Relaxed surfaces of La2PtAs2 (P63/mmc)

Miller indices refer to the conventional cell with roughly a = 4.4 Å, c = 15.2 Å. A slab's termination, or an adsorbate's site, needn't be the most stable one. Unless it was free, the lattice is the bulk crystal's, which may come from another functional.

A (11-28) slab (20 As, 20 La and 10 Pt atoms), relaxed in RPBE with the first 10 atoms held:
50
Lattice="7.6651 0 0 0 23.4975 0 0 0 21.6323" pbc="T T F"
La 2.555 2.942 10.73
La 5.11 14.691 10.73
As 3.833 0.08 10.816
As 1.278 5.954 10.816
Pt 3.833 5.954 10.816
As 3.833 11.829 10.816
Pt 3.833 17.703 10.816
As 6.388 17.703 10.816
La 2.555 8.967 10.902
La 5.11 20.715 10.902
As 1.238 9.523 7.85
As 6.427 21.271 7.85
As 4.001 3.444 8.002
La 2.821 6.288 8.022
As 3.664 15.192 8.002
La 4.844 18.037 8.022
La 5.181 0.616 8.194
Pt 3.682 9.127 8.234
La 2.484 12.365 8.194
Pt 3.984 20.875 8.234
Pt 0.237 7.57 9.167
Pt 7.428 19.318 9.167
As 5.358 7.56 9.291
As 2.307 19.308 9.291
As 7.606 1.668 9.424
La 6.407 4.518 9.404
La 6.467 10.565 9.4
As 0.059 13.417 9.424
La 1.258 16.266 9.404
La 1.198 22.314 9.4
La 6.467 1.344 12.232
La 6.407 7.391 12.228
As 7.606 10.241 12.208
La 1.198 13.092 12.232
La 1.258 19.14 12.228
As 0.059 21.99 12.208
As 5.358 4.349 12.341
As 2.307 16.098 12.341
Pt 0.237 4.339 12.466
Pt 7.428 16.088 12.466
Pt 3.682 2.782 13.398
La 5.181 11.292 13.438
Pt 3.984 14.531 13.398
La 2.484 23.041 13.438
La 2.821 5.62 13.61
As 4.001 8.465 13.631
La 4.844 17.369 13.61
As 3.664 20.214 13.631
As 1.238 2.386 13.782
As 6.427 14.135 13.782

A (11-28) slab with C added as an adsorbate (20 As, 1 C, 20 La and 10 Pt atoms), relaxed in RPBE with the first 28 atoms held:
51
Lattice="7.6651 0 0 0 23.4975 0 0 0 21.6323" pbc="T T F"
As 1.238 9.523 6.6
As 6.427 21.271 6.6
As 4.001 3.444 6.752
La 2.821 6.288 6.772
As 3.664 15.192 6.752
La 4.844 18.037 6.772
La 5.181 0.616 6.944
La 2.484 12.365 6.944
Pt 3.682 9.127 6.984
Pt 3.984 20.875 6.984
Pt 0.237 7.57 7.917
Pt 7.428 19.318 7.917
As 5.358 7.56 8.041
As 2.307 19.308 8.041
As 7.606 1.668 8.174
La 6.407 4.518 8.154
La 6.467 10.565 8.15
As 0.059 13.417 8.174
La 1.258 16.266 8.154
La 1.198 22.314 8.15
La 2.555 2.942 9.48
La 5.11 14.691 9.48
As 3.833 0.08 9.566
As 1.278 5.954 9.566
Pt 3.833 5.954 9.566
As 3.833 11.829 9.566
Pt 3.833 17.703 9.566
As 6.388 17.703 9.566
La 2.534 8.981 9.725
La 5.125 20.746 9.734
La 6.466 1.345 10.98
La 6.402 7.364 10.976
As 7.615 10.252 10.956
La 1.287 13.07 10.967
As 2.275 16.102 11.015
La 1.256 19.143 10.975
As 0.061 21.994 10.967
As 5.349 4.332 11.084
Pt 0.231 4.331 11.209
Pt 7.315 16.129 11.306
Pt 3.682 2.752 12.143
Pt 3.82 14.471 12.194
La 2.484 23.047 12.201
La 5.126 11.174 12.26
La 2.8 5.558 12.382
As 3.963 8.361 12.421
La 4.769 17.313 12.378
As 3.648 20.217 12.396
As 1.232 2.381 12.544
C 5.285 13.519 13.049
As 6.987 14.318 13.048

A (11-28) slab with C added as an adsorbate (20 As, 1 C, 20 La and 10 Pt atoms), relaxed in RPBE with the first 28 atoms held:
51
Lattice="7.6651 0 0 0 23.4975 0 0 0 21.6323" pbc="T T F"
As 1.238 9.523 6.6
As 6.427 21.271 6.6
As 4.001 3.444 6.752
La 2.821 6.288 6.772
As 3.664 15.192 6.752
La 4.844 18.037 6.772
La 5.181 0.616 6.944
La 2.484 12.365 6.944
Pt 3.682 9.127 6.984
Pt 3.984 20.875 6.984
Pt 0.237 7.57 7.917
Pt 7.428 19.318 7.917
As 5.358 7.56 8.041
As 2.307 19.308 8.041
As 7.606 1.668 8.174
La 6.407 4.518 8.154
La 6.467 10.565 8.15
As 0.059 13.417 8.174
La 1.258 16.266 8.154
La 1.198 22.314 8.15
La 2.555 2.942 9.48
La 5.11 14.691 9.48
As 3.833 0.08 9.566
As 1.278 5.954 9.566
Pt 3.833 5.954 9.566
As 3.833 11.829 9.566
Pt 3.833 17.703 9.566
As 6.388 17.703 9.566
La 5.128 20.75 9.73
La 2.656 8.998 9.901
As 0.066 10.296 10.948
La 6.46 1.318 10.958
La 1.249 13.111 10.969
La 1.277 19.135 10.98
As 0.067 21.977 10.961
As 5.305 4.31 11.07
La 6.285 7.516 11.086
As 2.343 16.1 11.086
Pt 0.175 4.273 11.156
Pt 7.472 16.126 11.21
C 4.492 9.168 11.752
Pt 3.7 2.618 12.122
La 5.276 11.369 12.129
Pt 4.047 14.591 12.189
La 2.49 23.028 12.208
La 2.655 5.279 12.427
La 4.877 17.39 12.368
As 3.672 20.223 12.41
As 1.211 2.346 12.549
As 6.494 14.231 12.586
As 3.685 7.969 12.915

A (11-28) slab (20 As, 20 La and 10 Pt atoms), relaxed in RPBE with the first 28 atoms held:
50
Lattice="7.6651 0 0 0 23.4975 0 0 0 21.6323" pbc="T T F"
As 1.238 9.523 6.6
As 6.427 21.271 6.6
As 4.001 3.444 6.752
La 2.821 6.288 6.772
As 3.664 15.192 6.752
La 4.844 18.037 6.772
La 5.181 0.616 6.944
La 2.484 12.365 6.944
Pt 3.682 9.127 6.984
Pt 3.984 20.875 6.984
Pt 0.237 7.57 7.917
Pt 7.428 19.318 7.917
As 5.358 7.56 8.041
As 2.307 19.308 8.041
As 7.606 1.668 8.174
La 6.407 4.518 8.154
La 6.467 10.565 8.15
As 0.059 13.417 8.174
La 1.258 16.266 8.154
La 1.198 22.314 8.15
La 2.555 2.942 9.48
La 5.11 14.691 9.48
As 3.833 0.08 9.566
As 1.278 5.954 9.566
Pt 3.833 5.954 9.566
As 3.833 11.829 9.566
Pt 3.833 17.703 9.566
As 6.388 17.703 9.566
La 2.54 9.005 9.732
La 5.126 20.753 9.731
La 6.469 1.356 10.984
La 6.399 7.396 10.978
As 7.603 10.251 10.97
La 1.199 13.106 10.985
La 1.265 19.142 10.977
As 0.063 21.998 10.97
As 5.361 4.351 11.093
As 2.307 16.097 11.09
Pt 0.241 4.346 11.223
Pt 7.425 16.098 11.227
Pt 3.683 2.786 12.147
Pt 3.987 14.535 12.148
La 5.182 11.311 12.204
La 2.485 23.053 12.201
La 2.82 5.619 12.36
As 4.006 8.48 12.405
La 4.846 17.366 12.361
As 3.66 20.226 12.403
As 1.241 2.392 12.543
As 6.43 14.141 12.546

A (11-28) slab with H added as an adsorbate (24 As, 1 H, 24 La and 12 Pt atoms), relaxed in RPBE with the first 30 atoms held:
61
Lattice="7.6651 0 0 0 23.4975 0 0 0 23.0875" pbc="T T F"
As 4.064 3.473 6.749
La 2.916 6.348 6.75
As 1.295 9.545 6.661
As 3.601 15.222 6.749
La 4.749 18.097 6.75
As 6.37 21.294 6.661
La 5.215 0.63 6.905
La 2.45 12.379 6.905
Pt 3.753 9.142 7.015
Pt 3.912 20.891 7.015
Pt 0.324 7.552 7.937
Pt 7.341 19.301 7.937
As 0.029 1.667 8.079
As 5.455 7.597 8.092
As 7.636 13.415 8.079
As 2.21 19.346 8.092
La 6.493 4.542 8.153
La 6.498 10.541 8.216
La 1.172 16.291 8.153
La 1.167 22.29 8.216
La 2.615 2.903 9.379
La 5.05 14.651 9.379
As 3.788 0.076 9.517
As 1.417 5.922 9.523
Pt 4.002 5.995 9.535
As 3.877 11.825 9.517
Pt 3.663 17.744 9.535
As 6.249 17.671 9.523
La 2.584 8.973 9.678
La 5.081 20.722 9.678
La 6.425 1.268 10.909
La 1.202 13.009 10.931
As 7.615 10.142 11.009
Pt 7.518 16.016 11.049
As 2.447 16.06 11.041
Pt 0.165 4.263 11.063
As 5.232 4.302 11.055
As 0.051 21.913 11.068
La 6.396 7.361 11.223
La 1.245 19.094 11.227
La 2.673 23.197 12.374
As 1.618 2.646 12.483
La 2.641 5.733 12.456
As 3.8 8.578 12.52
La 4.967 11.41 12.461
As 6.16 14.374 12.515
La 5.041 17.44 12.451
As 3.824 20.326 12.512
Pt 3.604 14.456 12.587
Pt 4.153 2.686 12.663
Pt 7.594 1.107 13.583
La 1.232 9.681 13.709
Pt 7.591 12.635 13.713
La 6.305 21.344 13.687
La 6.739 3.9 13.846
As 0.184 6.751 13.83
As 2.465 12.571 13.848
La 0.985 15.549 13.839
As 7.461 18.512 13.828
As 5.138 0.693 13.922
H 6.835 11.23 14.375

A (11-28) slab with H added as an adsorbate (24 As, 1 H, 24 La and 12 Pt atoms), relaxed in RPBE with the first 30 atoms held:
61
Lattice="7.6651 0 0 0 23.4975 0 0 0 23.0875" pbc="T T F"
As 4.064 3.473 6.749
La 2.916 6.348 6.75
As 1.295 9.545 6.661
As 3.601 15.222 6.749
La 4.749 18.097 6.75
As 6.37 21.294 6.661
La 5.215 0.63 6.905
La 2.45 12.379 6.905
Pt 3.753 9.142 7.015
Pt 3.912 20.891 7.015
Pt 0.324 7.552 7.937
Pt 7.341 19.301 7.937
As 0.029 1.667 8.079
As 5.455 7.597 8.092
As 7.636 13.415 8.079
As 2.21 19.346 8.092
La 6.493 4.542 8.153
La 6.498 10.541 8.216
La 1.172 16.291 8.153
La 1.167 22.29 8.216
La 2.615 2.903 9.379
La 5.05 14.651 9.379
As 3.788 0.076 9.517
As 1.417 5.922 9.523
Pt 4.002 5.995 9.535
As 3.877 11.825 9.517
Pt 3.663 17.744 9.535
As 6.249 17.671 9.523
La 2.584 8.973 9.678
La 5.081 20.722 9.678
La 6.426 1.269 10.911
La 1.191 13.006 10.921
As 7.613 10.152 11.023
As 2.448 16.046 11.022
Pt 0.17 4.259 11.064
As 5.24 4.31 11.06
Pt 7.546 16.032 11.052
As 0.053 21.907 11.07
La 6.401 7.363 11.225
La 1.25 19.085 11.229
La 4.994 11.436 12.439
As 6.185 14.339 12.445
La 5.034 17.437 12.446
La 2.675 23.199 12.376
As 1.625 2.648 12.493
La 2.643 5.736 12.453
As 3.805 8.592 12.524
As 3.829 20.324 12.514
Pt 3.641 14.493 12.577
Pt 4.159 2.686 12.659
Pt 7.596 1.104 13.578
La 1.258 9.691 13.712
La 6.311 21.339 13.687
La 6.744 3.903 13.845
As 0.187 6.76 13.83
As 2.465 12.618 13.811
La 0.972 15.52 13.843
As 7.472 18.47 13.833
As 5.142 0.684 13.916
Pt 7.642 12.502 13.887
H 6.339 11.724 14.584

A (11-28) slab with H added as an adsorbate (24 As, 1 H, 24 La and 12 Pt atoms), relaxed in RPBE with the first 30 atoms held:
61
Lattice="7.6651 0 0 0 23.4975 0 0 0 23.0875" pbc="T T F"
As 4.064 3.473 6.749
La 2.916 6.348 6.75
As 1.295 9.545 6.661
As 3.601 15.222 6.749
La 4.749 18.097 6.75
As 6.37 21.294 6.661
La 5.215 0.63 6.905
La 2.45 12.379 6.905
Pt 3.753 9.142 7.015
Pt 3.912 20.891 7.015
Pt 0.324 7.552 7.937
Pt 7.341 19.301 7.937
As 0.029 1.667 8.079
As 5.455 7.597 8.092
As 7.636 13.415 8.079
As 2.21 19.346 8.092
La 6.493 4.542 8.153
La 6.498 10.541 8.216
La 1.172 16.291 8.153
La 1.167 22.29 8.216
La 2.615 2.903 9.379
La 5.05 14.651 9.379
As 3.788 0.076 9.517
As 1.417 5.922 9.523
Pt 4.002 5.995 9.535
As 3.877 11.825 9.517
Pt 3.663 17.744 9.535
As 6.249 17.671 9.523
La 2.584 8.973 9.678
La 5.081 20.722 9.678
La 6.437 1.307 10.87
La 1.252 13.012 10.904
Pt 0.163 4.214 11.015
Pt 7.501 15.995 11.05
As 5.231 4.342 11.112
As 7.618 10.165 11.069
As 2.414 16.074 11.071
As 0.023 21.93 11.099
La 6.443 7.349 11.203
La 1.219 19.075 11.186
La 2.615 23.166 12.316
La 2.633 5.716 12.423
La 4.998 11.445 12.365
La 5.009 17.434 12.424
As 3.854 8.567 12.511
As 6.048 14.394 12.499
As 3.813 20.342 12.519
As 1.587 2.638 12.562
Pt 4.133 2.618 12.605
Pt 3.515 14.438 12.643
Pt 7.512 1.073 13.545
Pt 0.08 12.837 13.563
La 1.381 9.632 13.679
La 6.324 21.26 13.684
La 6.757 3.965 13.808
La 0.929 15.622 13.839
As 0.227 6.788 13.85
As 2.542 12.457 13.936
As 7.446 18.511 13.854
As 5.091 0.754 14.104
H 4.905 1.269 15.548

A (11-28) slab with CO added as an adsorbate (24 As, 1 C, 24 La, 1 O and 12 Pt atoms), relaxed in RPBE with the first 30 atoms held:
62
Lattice="7.6651 0 0 0 23.4975 0 0 0 23.0875" pbc="T T F"
As 4.064 3.473 6.749
La 2.916 6.348 6.75
As 1.295 9.545 6.661
As 3.601 15.222 6.749
La 4.749 18.097 6.75
As 6.37 21.294 6.661
La 5.215 0.63 6.905
La 2.45 12.379 6.905
Pt 3.753 9.142 7.015
Pt 3.912 20.891 7.015
Pt 0.324 7.552 7.937
Pt 7.341 19.301 7.937
As 0.029 1.667 8.079
As 5.455 7.597 8.092
As 7.636 13.415 8.079
As 2.21 19.346 8.092
La 6.493 4.542 8.153
La 6.498 10.541 8.216
La 1.172 16.291 8.153
La 1.167 22.29 8.216
La 2.615 2.903 9.379
La 5.05 14.651 9.379
As 3.788 0.076 9.517
As 1.417 5.922 9.523
Pt 4.002 5.995 9.535
As 3.877 11.825 9.517
Pt 3.663 17.744 9.535
As 6.249 17.671 9.523
La 2.584 8.973 9.678
La 5.081 20.722 9.678
La 6.424 1.263 10.909
La 1.186 13.035 10.894
As 2.446 16.049 11.026
Pt 0.169 4.247 11.055
As 5.248 4.316 11.066
As 7.593 10.186 11.075
Pt 7.528 16.004 11.073
As 0.054 21.903 11.074
La 6.424 7.347 11.21
La 1.246 19.084 11.206
La 2.651 5.701 12.44
La 4.938 11.423 12.4
La 5.034 17.41 12.427
La 2.677 23.188 12.373
As 1.627 2.641 12.499
As 3.819 8.576 12.522
As 6.196 14.284 12.487
As 3.828 20.302 12.513
Pt 4.162 2.676 12.65
Pt 3.62 14.455 12.572
Pt 7.595 1.09 13.569
La 1.3 9.613 13.71
La 6.303 21.334 13.682
La 6.743 3.883 13.84
As 0.206 6.75 13.826
As 2.382 12.541 13.755
La 1 15.596 13.815
As 7.478 18.454 13.823
As 5.14 0.672 13.915
Pt 7.497 12.524 14.076
C 6.553 11.768 15.499
O 6.058 11.424 16.504

A (11-28) slab (24 As, 24 La and 12 Pt atoms), relaxed in RPBE with the first 30 atoms held:
60
Lattice="7.6651 0 0 0 23.4975 0 0 0 23.0875" pbc="T T F"
As 4.064 3.473 6.749
La 2.916 6.348 6.75
As 1.295 9.545 6.661
As 3.601 15.222 6.749
La 4.749 18.097 6.75
As 6.37 21.294 6.661
La 5.215 0.63 6.905
La 2.45 12.379 6.905
Pt 3.753 9.142 7.015
Pt 3.912 20.891 7.015
Pt 0.324 7.552 7.937
Pt 7.341 19.301 7.937
As 0.029 1.667 8.079
As 5.455 7.597 8.092
As 7.636 13.415 8.079
As 2.21 19.346 8.092
La 6.493 4.542 8.153
La 6.498 10.541 8.216
La 1.172 16.291 8.153
La 1.167 22.29 8.216
La 2.615 2.903 9.379
La 5.05 14.651 9.379
As 3.788 0.076 9.517
As 1.417 5.922 9.523
Pt 4.002 5.995 9.535
As 3.877 11.825 9.517
Pt 3.663 17.744 9.535
As 6.249 17.671 9.523
La 2.584 8.973 9.678
La 5.081 20.722 9.678
La 6.419 1.275 10.911
La 1.245 13.018 10.911
Pt 0.17 4.264 11.068
As 5.249 4.31 11.053
As 7.62 10.166 11.07
Pt 7.5 16.002 11.055
As 2.418 16.064 11.061
As 0.046 21.916 11.074
La 6.444 7.342 11.208
La 1.218 19.089 11.208
La 2.665 5.703 12.44
La 4.999 11.452 12.371
La 5.006 17.447 12.436
La 2.665 23.192 12.367
As 1.619 2.627 12.47
As 3.859 8.578 12.511
As 6.044 14.393 12.489
As 3.806 20.323 12.51
Pt 4.152 2.709 12.667
Pt 3.51 14.441 12.654
Pt 7.582 1.104 13.582
Pt 0.078 12.856 13.578
La 1.379 9.614 13.682
La 6.284 21.363 13.684
La 6.747 3.887 13.843
As 0.23 6.766 13.835
La 0.92 15.646 13.839
As 7.434 18.518 13.837
As 5.122 0.705 13.927
As 2.534 12.444 13.924
